Relaxed structures: amorphous SiO2/HfO2 with an oxide layer of 75% Rb and 25% Ba

Each slab has the added oxide between SiO2 below and HfO2 above. Learned potentials melted, quenched and relaxed it. DFT then relaxed only its middle, for up to 12 steps.

A slab (Ba2Hf24O101Rb6Si24), relaxed in r2SCAN:
157
Lattice="10.5 0 0 0 10.5 0 0 0 30" pbc="T T F"
O 1.498 8.148 5.453
O 4.139 8.991 5.583
O 9.318 9.075 5.555
O 6.758 9.815 5.823
O 3.448 6.298 5.873
Si 2.994 7.885 6.056
Si 0.307 8.926 6.244
O 0.81 10.486 6.348
Si 5.265 9.789 6.509
Si 8.231 9.89 6.481
O 5.073 0.924 6.684
O 8.931 0.849 6.873
O 4.364 3.748 6.914
O 0.397 2.699 7.125
Si 3.603 5.219 7.134
Si 0.012 1.104 7.236
Si 4.455 2.186 7.521
O 2.082 4.79 7.564
O 2.952 1.601 7.719
O 2.825 8.132 7.664
O 10.45 8.149 7.663
O 5.263 8.869 7.887
O 8.076 9.159 7.914
Si 1.056 3.74 8.234
O 4.382 6.175 8.242
O 8.307 6.559 8.334
Si 4.171 7.804 8.522
Si 9.045 8.014 8.492
O 0.596 0.721 8.734
O 5.297 2.321 8.919
O 6.665 4.502 9.035
O 10.365 4.466 9.041
Si 2.056 1.378 9.052
O 1.747 2.908 9.45
Si 7.693 5.703 9.641
Si 5.539 3.624 9.908
O 9.222 8.332 10.045
O 3.951 8.383 10.007
O 2.972 0.655 10.121
O 4.017 4.129 10.232
Rb 6.366 10.156 10.162
Si 10.493 4.721 10.616
O 6.72 6.613 10.567
O 8.96 5.371 10.734
O 1.505 5.37 10.767
Si 3.088 5.072 11.225
O 3.96 6.383 11.238
O 6.196 3.179 11.322
O 10.496 3.388 11.538
Si 9.29 8.504 11.649
Si 3.13 0.637 11.734
Si 3.82 8.008 11.687
O 9.166 10.08 11.949
O 0.201 7.894 12.089
O 3.325 9.618 12.13
O 4.461 1.44 12.191
Si 6.585 7.049 12.171
O 5.393 8.188 12.241
O 1.738 1.329 12.282
O 7.144 1.09 12.418
O 8.023 7.855 12.4
Si 5.889 2.16 12.594
Si 0.544 2.359 12.665
O 2.964 4.402 12.713
O 2.696 7.495 12.89
Si 8.525 0.524 13.112
O 9.697 1.675 13.218
O 6.475 6 13.325
Si 1.143 7.426 13.334
O 0.779 5.786 13.501
Rb 8.448 4.275 13.728
O 1.033 3.218 13.949
Si 1.888 4.624 13.937
O 5.93 2.717 14.067
O 8.287 10.495 14.58
O 0.836 8.15 14.709
Rb 3.514 9.079 15.104
O 2.401 4.947 15.388
Rb 5.052 5.022 15.366
Rb 7.59 7.953 15.351
Rb 0.167 1.421 16.032
Ba 6.676 1.203 16.169
Ba 0.223 6.195 16.301
O 9.231 4.013 16.604
O 5.72 9.413 16.627
O 7.915 7.746 18.251
O 7.208 2.593 18.355
O 0.621 2.675 18.41
O 0.46 7.906 18.432
O 3.751 7.957 18.369
O 3.991 2.695 18.462
Hf 9.142 3.898 18.535
O 7.334 5.097 18.545
O 3.986 5.173 18.529
Hf 5.515 9.22 18.536
O 0.433 10.409 18.508
O 7.532 10.359 18.526
O 3.796 10.452 18.502
O 0.539 5.161 18.555
Hf 2.245 3.86 18.924
Hf 5.671 3.89 19.023
Hf 2.15 9.129 18.965
Hf 9.23 9.108 18.964
Hf 7.522 6.567 19.934
O 5.762 7.666 19.905
Hf 3.958 1.302 20.035
Hf 7.426 1.272 19.999
Hf 0.434 1.35 19.988
O 9.162 2.407 20.014
Hf 3.971 6.593 19.971
Hf 0.438 6.526 20.065
O 2.223 2.464 20.347
O 5.689 2.468 20.414
O 9.21 5.21 20.384
O 2.187 7.706 20.358
O 9.247 7.751 20.424
O 5.651 10.446 20.372
O 2.223 5.186 20.482
O 5.67 5.23 20.53
O 2.174 10.447 20.501
O 9.206 10.459 20.515
O 3.936 1.102 22.148
O 0.453 6.358 22.148
O 0.451 1.109 22.153
O 7.456 1.104 22.153
O 3.952 6.354 22.151
O 7.434 6.357 22.153
O 3.945 3.825 22.334
O 7.441 3.831 22.34
O 0.451 9.081 22.34
O 3.949 9.078 22.342
O 0.446 3.835 22.351
O 7.453 9.081 22.35
Hf 2.199 4.948 22.631
Hf 9.194 4.946 22.633
Hf 5.691 4.951 22.636
Hf 2.2 10.199 22.634
Hf 5.699 10.192 22.632
Hf 9.203 10.2 22.639
Hf 0.447 2.363 23.737
Hf 3.943 2.362 23.729
Hf 7.444 2.365 23.731
Hf 0.451 7.615 23.731
Hf 3.948 7.611 23.735
Hf 7.447 7.61 23.737
O 2.195 1.071 24.109
O 5.694 1.071 24.095
O 9.201 1.072 24.11
O 2.2 6.321 24.103
O 5.693 6.319 24.113
O 9.196 6.321 24.099
O 2.2 3.513 24.16
O 5.691 3.511 24.16
O 9.189 3.512 24.159
O 2.198 8.763 24.161
O 5.698 8.761 24.162
O 9.203 8.761 24.163

A slab (Ba2Hf24O101Rb6Si24), relaxed in r2SCAN:
157
Lattice="10.5 0 0 0 10.5 0 0 0 29" pbc="T T F"
O 9.98 6.447 5.04
O 8.835 9.25 5.061
O 1.002 4.284 5.386
O 8.344 1.584 5.468
Si 9.176 7.733 5.679
O 4.013 0.08 5.842
O 3.7 4.014 5.804
O 8.813 4.104 5.782
O 5.351 8.254 5.835
O 2.123 1.965 5.907
Si 10.143 5.045 5.881
O 7.734 7.048 5.871
Si 8.335 0.041 5.99
O 6.27 3.27 6.052
Si 2.203 3.553 6.212
Si 7.845 2.907 6.303
O 1.362 9.98 6.266
O 6.756 10.362 6.329
O 5.545 5.747 6.422
Si 2.582 0.539 6.494
Si 5.262 9.753 6.458
Si 5.084 4.227 6.62
Si 6.294 7.138 6.552
O 10.095 8.07 6.975
O 9.394 0.018 7.245
Si 0.196 9.522 7.331
O 10.331 5.324 7.483
O 1.98 3.914 7.8
O 7.871 2.614 7.918
O 4.989 9.603 8.045
O 2.798 0.661 8.094
O 6.611 7.559 8.099
O 4.756 4.007 8.19
Si 0.583 4.335 8.53
O 10.26 2.956 8.702
O 0.914 9.46 8.78
Si 5.983 8.743 9.046
Si 8.777 2.659 9.261
Si 2.076 10.46 9.374
Si 4.481 3.563 9.7
O 7.168 9.585 9.794
O 8.713 1.183 9.866
O 0.769 5.075 9.953
O 4.383 1.988 10.079
O 1.427 1.143 10.237
O 3.134 4.255 10.232
O 5.098 8.104 10.236
O 2.887 9.448 10.338
O 8.459 3.788 10.39
O 5.639 4.295 10.569
Si 7.637 0.355 10.747
Rb 9.804 7.405 10.768
Si 1.833 4.56 11.094
O 6.471 1.32 11.24
Si 4.115 8.914 11.257
Si 4.773 1.39 11.606
Si 1.645 1.613 11.779
O 1.333 3.224 11.857
O 4.866 10.191 11.893
Si 8.616 3.969 12.031
O 8.57 10.359 12.011
O 2.131 5.778 12.095
O 3.127 1.274 12.249
Si 5.592 4.185 12.176
O 3.689 7.87 12.417
O 8.984 2.471 12.581
O 4.989 2.748 12.616
O 9.521 5.143 12.562
O 0.533 0.808 12.651
O 7.116 4.31 12.689
O 4.713 5.409 12.84
Si 9.417 0.949 12.967
Si 3.356 6.374 13.035
O 9.185 0.629 14.487
O 2.854 6.404 14.521
Rb 7.258 6.45 14.563
Rb 4.061 10.499 14.979
Ba 0.587 5.188 15.177
Rb 7.901 3.022 15.257
Rb 3.968 3.58 15.299
Rb 7.195 9.78 15.532
Ba 0.672 9.911 15.59
O 9.494 6.937 15.853
O 2.139 1.477 15.957
O 5.867 1.652 15.985
O 7.385 5.725 17.608
O 0.76 5.758 17.644
O 4.048 0.449 17.732
O 0.709 8.291 17.746
O 0.377 0.464 17.787
O 7.761 0.453 17.767
O 0.415 3.015 17.763
O 4.024 2.964 17.826
O 4.076 5.721 17.758
O 4.091 8.218 17.8
O 7.498 8.214 17.761
Hf 2.298 1.66 17.924
Hf 5.784 1.673 17.942
O 7.659 2.961 17.878
Hf 9.275 6.958 17.852
Hf 2.385 6.933 18.252
Hf 5.784 6.904 18.261
Hf 9.305 1.685 18.369
Hf 4.058 4.288 19.336
Hf 0.591 4.358 19.281
Hf 7.54 4.367 19.295
O 9.312 5.471 19.278
Hf 4.073 9.646 19.296
Hf 7.599 9.588 19.325
O 5.856 0.19 19.448
Hf 0.551 9.582 19.351
O 2.278 0.206 19.453
O 2.336 5.511 19.649
O 2.261 2.987 19.715
O 5.804 2.988 19.73
O 5.807 5.501 19.655
O 9.333 8.205 19.657
O 9.319 0.253 19.78
O 2.324 8.208 19.807
O 5.834 8.201 19.804
O 9.327 3.029 19.86
O 0.56 4.121 21.446
O 4.058 4.119 21.449
O 7.563 4.124 21.451
O 0.565 9.37 21.458
O 4.074 9.373 21.457
O 7.569 9.375 21.462
O 0.565 1.596 21.64
O 4.064 1.597 21.647
O 0.565 6.849 21.645
O 4.064 6.85 21.644
O 7.565 1.6 21.653
O 7.564 6.851 21.651
Hf 2.314 2.715 21.931
Hf 5.814 2.715 21.938
Hf 9.316 2.715 21.934
Hf 2.315 7.966 21.939
Hf 5.816 7.967 21.943
Hf 9.316 7.969 21.944
Hf 0.567 0.133 23.036
Hf 4.066 0.131 23.038
Hf 7.566 0.133 23.043
Hf 0.562 5.379 23.029
Hf 4.061 5.38 23.03
Hf 7.563 5.38 23.035
O 2.311 4.09 23.399
O 5.812 4.09 23.405
O 9.313 4.091 23.403
O 2.318 9.341 23.408
O 5.816 9.343 23.413
O 9.316 9.342 23.416
O 2.313 1.283 23.462
O 5.813 1.283 23.467
O 9.32 1.284 23.464
O 2.313 6.529 23.46
O 5.81 6.529 23.466
O 9.315 6.53 23.464

A slab (Ba2Hf24O101Rb6Si24), relaxed in r2SCAN:
157
Lattice="10.5 0 0 0 10.5 0 0 0 30" pbc="T T F"
O 6.786 10.088 5.44
O 9.535 0.22 5.646
O 4.285 0.281 5.633
O 1.712 0.873 5.569
O 4.627 8.132 5.7
O 4.343 5.45 5.947
O 7.779 2.079 6
O 3.583 2.873 5.992
O 2.183 6.984 6.015
Si 5.308 9.598 6.051
Si 8.001 0.454 6.178
Si 3.167 1.306 6.201
O 9.868 6.897 6.325
Si 0.483 0.132 6.38
Si 3.774 6.914 6.411
O 8.024 4.979 6.591
O 0.832 9.074 6.654
Si 4.42 4.039 6.775
Si 0.841 7.464 6.803
Si 7.532 3.424 6.923
O 5.934 3.531 6.982
Si 8.569 6.41 7.214
O 7.524 7.674 7.456
O 5.565 9.463 7.648
O 7.997 10.326 7.707
O 0.487 0.898 7.827
O 3.092 1.121 7.806
O 3.866 6.94 8.056
Si 7.041 9.083 8.21
O 8.294 2.97 8.275
O 3.903 4.361 8.289
O 1.005 6.893 8.327
O 9.058 6.115 8.724
Si 1.804 0.98 8.772
Si 3.947 5.738 9.162
Si 10.43 6.556 9.522
O 2.074 10.136 9.61
Rb 4.934 1.804 9.686
O 5.484 5.867 9.726
O 1.696 2.206 9.836
O 6.883 8.773 9.785
Si 8.021 2.723 9.863
O 6.685 3.64 10.071
O 7.59 1.233 10.337
O 2.877 5.717 10.35
O 0.132 5.27 10.475
O 0.052 7.846 10.532
O 4.521 9.599 10.487
Si 6.541 5.112 10.718
O 9.212 3.232 10.777
Si 3.021 9.983 10.922
O 8.043 5.641 10.98
Si 5.881 8.908 11.087
Si 9.376 4.73 11.439
Si 1.857 2.149 11.479
O 3.102 1.001 11.617
O 2.428 8.736 11.715
Si 2.424 5.401 11.9
O 5.482 7.586 11.914
Si 0.949 8.043 11.904
Si 7.474 0.858 11.994
O 2.154 3.717 11.976
O 6.515 10.006 12.066
O 5.856 4.989 12.161
O 0.716 1.375 12.279
O 8.911 0.283 12.41
O 1.316 6.519 12.391
O 6.841 2.008 12.842
O 3.628 5.8 12.9
Si 5.202 6.29 12.944
O 0.245 9.105 12.887
O 9.547 4.709 12.976
Si 10.336 0.224 13.177
O 5.835 6.396 14.371
Rb 5.06 0.501 14.583
Ba 7.335 4.056 14.566
O 10.407 0.608 14.687
Rb 0.738 3.42 14.716
Rb 8.579 7.616 15.575
O 9.317 4.981 16.01
O 5.722 2.696 16.147
Rb 4.104 5.813 16.657
O 5.66 10.458 17.245
Rb 9.66 1.088 17.258
O 0.957 3.456 17.506
O 1.316 6.386 17.639
O 6.39 6.976 17.636
Hf 10.188 5.16 17.694
Hf 5.634 1.95 17.872
Hf 6.432 8.928 18.318
O 8.949 6.681 18.494
O 8.322 9.25 18.501
O 7.421 1.514 18.693
O 3.632 1.746 18.791
O 5.877 4.017 18.831
O 8.694 4.238 18.925
Hf 7.094 5.723 19.094
O 3.747 7.711 19.1
Hf 1.938 3.192 19.172
O 3.278 4.673 19.205
Hf 1.971 6.685 19.484
O 0.778 4.961 19.873
O 6.747 7.765 20.036
O 0.486 7.983 20.01
O 0.353 2.427 20.124
Hf 8.967 7.89 20.119
O 5.686 10.121 20.062
Hf 7.334 0.95 20.524
Hf 4.679 4.084 20.539
Hf 4.134 0.835 20.644
Hf 9.628 4.048 20.671
O 5.699 5.764 20.715
Ba 0.581 0.003 20.839
O 5.673 2.183 20.78
Hf 4.749 7.611 20.774
O 8.546 5.978 21.009
O 8.471 9.758 21.129
O 8.364 2.534 21.236
O 3.084 2.615 21.152
O 3.18 6.294 21.224
O 3.17 9.654 21.189
O 4.444 0.841 22.827
O 9.693 0.838 22.825
O 4.444 4.344 22.828
O 9.695 4.34 22.824
O 4.445 7.842 22.826
O 9.694 7.838 22.824
O 1.916 0.841 23.022
O 7.165 0.839 23.02
O 1.916 4.34 23.023
O 7.167 4.339 23.021
O 1.916 7.841 23.021
O 7.165 7.839 23.02
Hf 3.028 2.591 23.311
Hf 8.278 2.589 23.306
Hf 3.029 6.092 23.311
Hf 8.28 6.089 23.307
Hf 3.03 9.591 23.309
Hf 8.278 9.59 23.307
Hf 0.443 0.838 24.411
Hf 5.693 0.839 24.411
Hf 0.441 4.339 24.41
Hf 5.693 4.339 24.412
Hf 0.441 7.839 24.41
Hf 5.692 7.839 24.41
O 1.587 2.589 24.834
O 4.395 2.593 24.785
O 6.837 2.589 24.833
O 9.644 2.592 24.782
O 1.586 6.09 24.832
O 4.395 6.096 24.786
O 6.837 6.088 24.832
O 9.645 6.091 24.783
O 1.587 9.59 24.834
O 4.396 9.592 24.785
O 6.838 9.589 24.83
O 9.645 9.59 24.782

A slab (Ba2Hf24O101Rb6Si24), relaxed in r2SCAN:
157
Lattice="10.5 0 0 0 10.5 0 0 0 30" pbc="T T F"
O 7.376 3.233 5.278
O 6.539 0.26 5.686
Si 7.037 1.801 6.063
O 9.09 5.178 6.178
O 6.461 5.6 6.232
Si 7.638 4.477 6.319
O 8.537 1.467 6.591
O 10.352 9.984 6.647
O 4.227 7.091 6.692
O 5.668 2.308 6.803
O 6.605 8.215 6.75
O 0.634 2.072 6.871
O 10.481 7.232 6.906
Si 6.073 9.755 6.902
O 4.453 9.65 7.039
Si 5.798 6.813 7.061
Si 9.944 0.983 7.177
O 2.06 8.692 7.173
O 3.15 3.108 7.268
O 0.946 4.693 7.28
Si 10.15 5.696 7.303
Si 0.469 8.68 7.423
Si 3.575 8.362 7.509
Si 1.544 3.213 7.609
O 7.687 3.846 7.817
Si 4.573 2.698 7.929
O 6.627 10.364 8.318
O 5.784 6.479 8.668
O 9.738 0.863 8.778
O 5.279 3.87 8.843
O 9.519 5.755 8.796
O 4.537 1.378 8.884
O 0.088 8.867 9.005
O 3.736 7.984 9.098
O 1.504 2.949 9.197
Si 6.876 3.673 9.201
Si 5.978 0.838 9.45
O 6.958 2.124 9.686
Si 4.859 7.131 9.922
Si 10.083 10.191 9.917
Si 9.085 5.189 10.218
O 7.529 4.678 10.278
O 1.709 5.142 10.544
Si 1.09 3.663 10.587
O 9.96 3.903 10.664
O 5.902 7.989 10.788
O 5.88 0.068 10.868
O 9.295 9.122 10.887
Rb 2.901 10.086 10.923
O 0.359 0.596 11.001
O 3.836 6.429 10.994
O 9.311 6.41 11.222
O 1.19 7.632 11.222
Si 10.081 7.825 11.537
Si 2.232 6.317 11.556
O 1.572 2.734 11.798
Si 5.923 9.212 11.911
Si 0.65 1.457 12.47
O 7.324 9.118 12.748
O 4.674 9.306 12.863
O 2.136 6.012 13.082
O 9.773 7.974 13.114
O 9.896 2.139 13.166
O 1.634 0.553 13.308
O 7.556 6.561 13.617
Rb 4.039 1.627 13.744
Ba 9.433 4.77 13.718
Si 8.175 8.015 13.673
Rb 4.85 5.842 13.811
Rb 7.747 1.062 14.523
Rb 1.65 8.768 14.754
O 8.428 8.646 15.127
O 8.425 3.5 15.612
O 3.232 3.005 15.896
O 5.769 3.716 15.878
Rb 5.728 7.882 16.374
Ba 0.721 2.657 16.493
Si 7.253 4.099 16.538
Si 4.289 3.929 16.638
O 3.869 5.522 16.715
O 7.385 5.71 16.698
O 0.132 10.291 16.907
Hf 9.004 9.202 16.993
O 7.45 10.369 17.006
O 7.223 3.703 18.144
O 8.68 7.582 18.213
O 4.5 3.731 18.274
O 9.671 2.017 18.393
O 5.458 1.409 18.599
O 2.153 1.544 18.61
O 1.727 4.293 18.698
O 1.774 6.609 18.739
O 5.416 9.363 18.731
O 2.153 9.513 18.72
O 9.611 4.977 18.775
Hf 3.636 5.596 18.84
Hf 7.595 5.762 18.774
O 5.599 6.409 18.813
Hf 7.054 0.246 18.951
Hf 0.423 0.419 19.014
O 9.06 9.958 18.986
Hf 3.794 0.319 19.169
Si 0.577 5.513 19.387
Hf 5.645 3.022 19.944
Hf 9.126 3.068 20.003
O 7.445 1.85 20.165
Hf 2.131 2.938 20.213
Hf 5.574 8.001 20.245
Hf 1.979 8.168 20.19
Hf 9.026 8.3 20.224
O 0.106 6.952 20.281
O 3.72 7.106 20.281
O 7.444 7.05 20.419
O 3.894 1.84 20.494
O 0.375 1.861 20.523
O 7.321 4.387 20.508
O 3.832 4.399 20.563
O 0.369 9.543 20.638
O 7.208 9.542 20.63
O 0.475 4.444 20.706
O 3.791 9.575 20.721
O 2.084 3.192 22.305
O 5.578 3.193 22.304
O 9.081 3.197 22.299
O 2.079 8.443 22.302
O 5.587 8.444 22.3
O 9.078 8.445 22.302
O 2.08 0.468 22.502
O 5.584 0.468 22.495
O 9.082 0.473 22.486
O 2.084 5.718 22.497
O 5.581 5.72 22.493
O 9.081 5.721 22.494
Hf 0.331 4.606 22.785
Hf 3.832 4.603 22.789
Hf 7.33 4.605 22.784
Hf 0.329 9.855 22.785
Hf 3.831 9.855 22.785
Hf 7.333 9.853 22.784
Hf 2.081 1.941 23.889
Hf 5.583 1.937 23.886
Hf 9.081 1.939 23.881
Hf 2.081 7.189 23.885
Hf 5.583 7.189 23.884
Hf 9.08 7.19 23.886
O 0.326 0.791 24.312
O 3.833 0.79 24.312
O 7.336 0.788 24.309
O 0.329 3.233 24.256
O 3.831 3.231 24.263
O 7.33 3.23 24.255
O 0.331 6.041 24.311
O 3.833 6.041 24.312
O 7.33 6.039 24.311
O 0.326 8.482 24.257
O 3.831 8.482 24.253
O 7.33 8.481 24.26

A slab (Ba2Hf24O101Rb6Si24), relaxed in r2SCAN:
157
Lattice="10.5 0 0 0 10.5 0 0 0 30" pbc="T T F"
O 6.931 1.698 5.418
O 6.355 4.455 5.648
O 7.755 9.486 5.642
O 8.863 3.273 5.767
O 6.727 7.056 5.917
O 9.401 7.14 6.005
Si 7.271 3.165 6.062
Si 6.895 0.259 6.22
O 5.298 10.439 6.222
O 0.881 2.665 6.255
O 4.234 6.1 6.332
Si 8.002 7.991 6.304
Si 5.842 5.8 6.463
O 1.516 6.285 6.471
O 3.029 1.208 6.84
Si 10.006 3.238 6.904
O 3.01 3.944 6.862
Si 10.464 6.344 7.011
Si 2.876 5.554 7.056
Si 2.219 2.569 7.174
Si 4.367 0.51 7.425
O 10.113 4.796 7.35
O 7.133 3.147 7.675
O 7.339 0.576 7.778
O 8.03 8.326 7.889
O 6.109 5.636 8.05
O 9.803 2.257 8.223
O 5.075 1.674 8.328
O 10.271 7.116 8.435
O 4.183 9.731 8.387
Si 6.678 1.872 8.545
O 2.779 5.827 8.656
O 1.797 2.549 8.754
Si 8.895 7.682 9.093
O 0.241 0.258 9.331
Si 0.432 1.863 9.32
Si 6.196 6.438 9.493
O 5.341 7.785 9.531
O 7.835 6.626 9.733
Si 4.666 9.231 9.854
O 7.083 1.834 10.081
Si 2.747 5.223 10.17
O 9.521 8.556 10.275
O 3.85 4.041 10.409
O 5.877 10.096 10.549
O 1.257 4.745 10.593
O 3.246 9.198 10.648
Si 10.023 10.05 10.621
O 0.175 2.448 10.796
O 5.842 5.562 10.784
Ba 8.249 4.124 10.888
O 8.641 0.22 11.053
Si 7.048 0.569 11.201
O 3.168 6.406 11.191
Si 5.025 4.301 11.554
O 0.758 10.168 11.671
Si 0.753 3.691 11.768
O 6.186 3.323 11.9
Si 2.177 9.399 11.872
O 1.591 7.974 12.407
O 2.025 3.204 12.649
O 10.007 4.186 12.596
Si 2.717 6.834 12.696
O 6.876 0.805 12.752
O 4.258 4.665 12.95
O 3.076 10.114 12.993
O 3.888 7.613 13.492
O 2.045 5.661 13.582
Si 2.858 4.194 13.702
O 5.571 9.454 13.89
Si 4.021 9.188 14.017
Si 6.879 10.429 14.227
O 8.169 9.519 14.424
Rb 9.75 7.262 14.588
Rb 1.459 1.183 14.875
Rb 8.32 3.022 15.044
O 2.972 3.624 15.138
O 3.319 9.462 15.398
O 6.593 0.882 15.468
Rb 5.34 5.89 15.561
O 8.662 5.444 16.377
Rb 1.008 4.865 16.849
O 0.97 7.701 17.186
Hf 2.582 8.811 17.183
O 3.998 7.442 17.348
Ba 7.838 9.635 17.277
O 9.636 1.884 17.45
O 1.901 0.307 17.461
Rb 4.615 1.787 17.572
O 6.675 7.078 17.586
Hf 8.004 5.713 18.152
O 6.795 3.97 18.527
Hf 0.863 1.528 18.631
O 2.173 3.082 18.728
O 5.844 9.245 18.84
Hf 8.334 2.492 18.937
O 9.533 4.194 18.922
Hf 5.17 7.34 19.004
O 9.94 9.384 18.961
Hf 0.563 7.692 19.225
O 2.525 8.657 19.172
O 6.962 1.091 19.283
O 9.356 6.634 19.45
O 4.226 5.468 19.573
O 9.649 1.493 19.978
O 1.257 5.823 19.992
O 6.681 6.239 19.996
O 1.338 0.535 20.302
Hf 2.694 4.257 20.258
O 4.291 0.582 20.383
Hf 6.05 4.46 20.418
Hf 6.096 10.216 20.515
Hf 9.968 4.925 20.675
Hf 2.869 9.848 20.738
Hf 9.816 10.178 20.779
O 7.951 3.614 20.926
O 4.404 3.354 20.986
O 4.56 8.473 20.96
O 7.967 9.413 21.035
O 0.887 3.534 21.051
O 0.809 8.606 21.064
O 2.699 1.536 22.611
O 6.201 1.537 22.61
O 9.697 1.531 22.608
O 2.693 6.785 22.609
O 6.2 6.787 22.606
O 9.702 6.78 22.607
O 2.7 4.062 22.799
O 6.199 4.063 22.797
O 9.699 4.056 22.803
O 2.699 9.312 22.8
O 6.199 9.313 22.798
O 9.7 9.308 22.8
Hf 0.949 2.943 23.092
Hf 4.449 2.946 23.092
Hf 7.948 2.943 23.093
Hf 0.948 8.191 23.093
Hf 4.447 8.197 23.089
Hf 7.948 8.195 23.087
Hf 2.699 0.278 24.192
Hf 6.2 0.28 24.191
Hf 9.699 0.277 24.191
Hf 2.699 5.529 24.191
Hf 6.199 5.53 24.188
Hf 9.699 5.528 24.191
O 0.947 1.568 24.563
O 4.449 1.571 24.562
O 7.949 1.57 24.567
O 0.95 4.378 24.618
O 4.449 4.38 24.617
O 7.946 4.381 24.618
O 0.946 6.819 24.568
O 4.447 6.821 24.559
O 7.948 6.822 24.559
O 0.95 9.628 24.619
O 4.45 9.629 24.619
O 7.948 9.629 24.614

A slab (Ba2Hf24O101Rb6Si24), relaxed in r2SCAN:
157
Lattice="10.5 0 0 0 10.5 0 0 0 30" pbc="T T F"
O 0.493 5.216 5.437
O 2.573 7.153 5.625
O 10.473 7.84 5.88
O 10.097 2.412 6.041
Si 1.056 6.641 6.063
O 5.292 7.533 6.145
O 3.752 9.564 6.177
O 7.954 8.522 6.29
Si 0.107 3.94 6.429
O 7.368 5.939 6.505
Si 3.743 7.962 6.477
O 5.491 1.182 6.644
Si 6.806 7.455 6.76
Si 9.496 8.738 6.832
O 10.063 10.273 6.767
O 2.925 1.389 6.916
Si 4.159 0.345 7.069
Si 9.605 1.288 7.149
O 1.523 3.655 7.133
O 8.011 1.134 7.177
O 6.892 3.44 7.297
O 9.396 4.462 7.367
Si 7.82 4.749 7.53
Si 6.64 1.864 7.575
O 1.114 6.364 7.655
Si 2.595 2.684 7.807
O 3.295 7.754 8.041
O 3.906 3.559 8.126
O 6.683 7.696 8.372
O 9.544 8.254 8.393
O 10.08 1.79 8.643
O 5.128 5.672 8.594
O 4.412 10.347 8.605
Si 2.109 6.927 8.787
O 7.615 5.301 9.049
O 6.284 1.548 9.14
O 2.072 2.208 9.243
Si 4.027 4.717 9.247
Si 6.416 6.373 9.257
O 2.743 5.654 9.544
Si 0.51 2.551 9.792
O 1.26 7.852 9.79
Si 5.306 0.451 9.851
Si 10.132 8.042 9.878
O 0.053 3.993 10.099
O 4.547 4.208 10.69
O 9.506 6.813 10.735
O 6.114 9.789 10.673
O 6.281 6.716 10.791
O 9.958 9.363 10.801
O 4.423 1.179 10.999
Rb 7.764 3.38 10.98
O 0.401 1.565 11.097
Rb 2.228 10.043 11.19
Si 4.271 4.339 12.294
Si 9.549 6.519 12.346
Si 6.487 9.638 12.272
Si 6.393 6.641 12.389
Si 9.627 9.469 12.404
O 8.053 9.693 12.535
Si 10.34 1.807 12.609
O 2.734 4.635 12.637
Si 4.51 1.337 12.67
O 7.946 6.238 12.784
O 8.868 2.185 12.906
O 4.843 2.938 12.905
O 0.05 5.387 12.863
O 5.292 5.535 12.87
O 6.004 8.164 12.858
O 5.821 0.384 13.047
O 9.944 7.978 13.037
O 0.008 0.137 13.089
O 0.881 2.843 13.354
O 3.301 0.792 13.485
Si 1.304 4.435 13.542
O 1.586 4.846 15.021
Rb 1.321 0.701 15.522
Rb 8.472 3.161 15.516
Rb 3.597 6.789 15.699
Rb 4.425 3.574 15.868
Ba 8.519 7.062 15.909
Ba 4.873 10.291 15.971
O 6.852 5.317 16.416
O 2.057 8.839 16.44
O 6.359 1.679 16.465
O 6.83 8.774 16.548
O 3.144 0.636 18.019
O 7.929 3.479 18.207
O 2.663 6.737 18.235
O 0.127 6.897 18.175
Hf 1.52 8.542 18.232
O 0.453 0.007 18.309
O 0.211 3.428 18.321
O 2.7 3.516 18.285
O 5.371 3.567 18.324
O 5.342 6.94 18.293
O 7.943 6.933 18.304
Hf 6.594 1.901 18.375
Hf 6.748 5.205 18.399
Hf 6.625 8.539 18.501
O 5.734 10.428 18.462
Hf 1.481 5.162 18.729
Hf 1.647 1.791 18.787
O 8.314 1.413 19.479
O 3.003 8.851 19.61
O 8.286 8.942 19.631
Hf 9.275 3.4 19.743
Hf 4.172 0.055 19.784
Hf 4.05 6.967 19.832
Hf 9.348 6.962 19.799
Hf 4.102 3.543 19.893
Hf 9.62 10.42 19.871
O 8.246 5.179 19.979
O 5.464 1.801 20.24
O 2.876 5.21 20.195
O 0.225 1.734 20.33
O 2.916 1.756 20.287
O 0.212 5.249 20.278
O 5.427 5.248 20.273
O 0.246 8.629 20.271
O 5.419 8.658 20.305
O 9.557 3.471 21.945
O 9.554 6.97 21.946
O 9.556 10.469 21.949
O 4.306 3.476 21.956
O 4.305 6.972 21.956
O 4.305 10.472 21.953
O 1.587 3.467 22.15
O 6.836 3.469 22.141
O 6.832 6.966 22.148
O 6.835 10.468 22.14
O 1.586 6.97 22.151
O 1.585 10.469 22.153
Hf 0.473 1.718 22.435
Hf 5.721 1.718 22.431
Hf 0.473 5.219 22.431
Hf 5.718 5.216 22.439
Hf 0.472 8.718 22.434
Hf 5.72 8.719 22.433
Hf 3.058 3.468 23.542
Hf 8.309 3.466 23.53
Hf 3.058 6.969 23.543
Hf 8.309 6.965 23.532
Hf 3.06 10.469 23.541
Hf 8.306 10.466 23.532
O 4.356 1.722 23.907
O 9.604 1.721 23.905
O 4.355 5.219 23.917
O 9.604 5.216 23.902
O 4.357 8.721 23.912
O 9.605 8.715 23.906
O 1.913 1.719 23.967
O 7.162 1.716 23.954
O 1.912 5.219 23.962
O 7.163 5.214 23.96
O 1.914 8.719 23.966
O 7.164 8.72 23.955
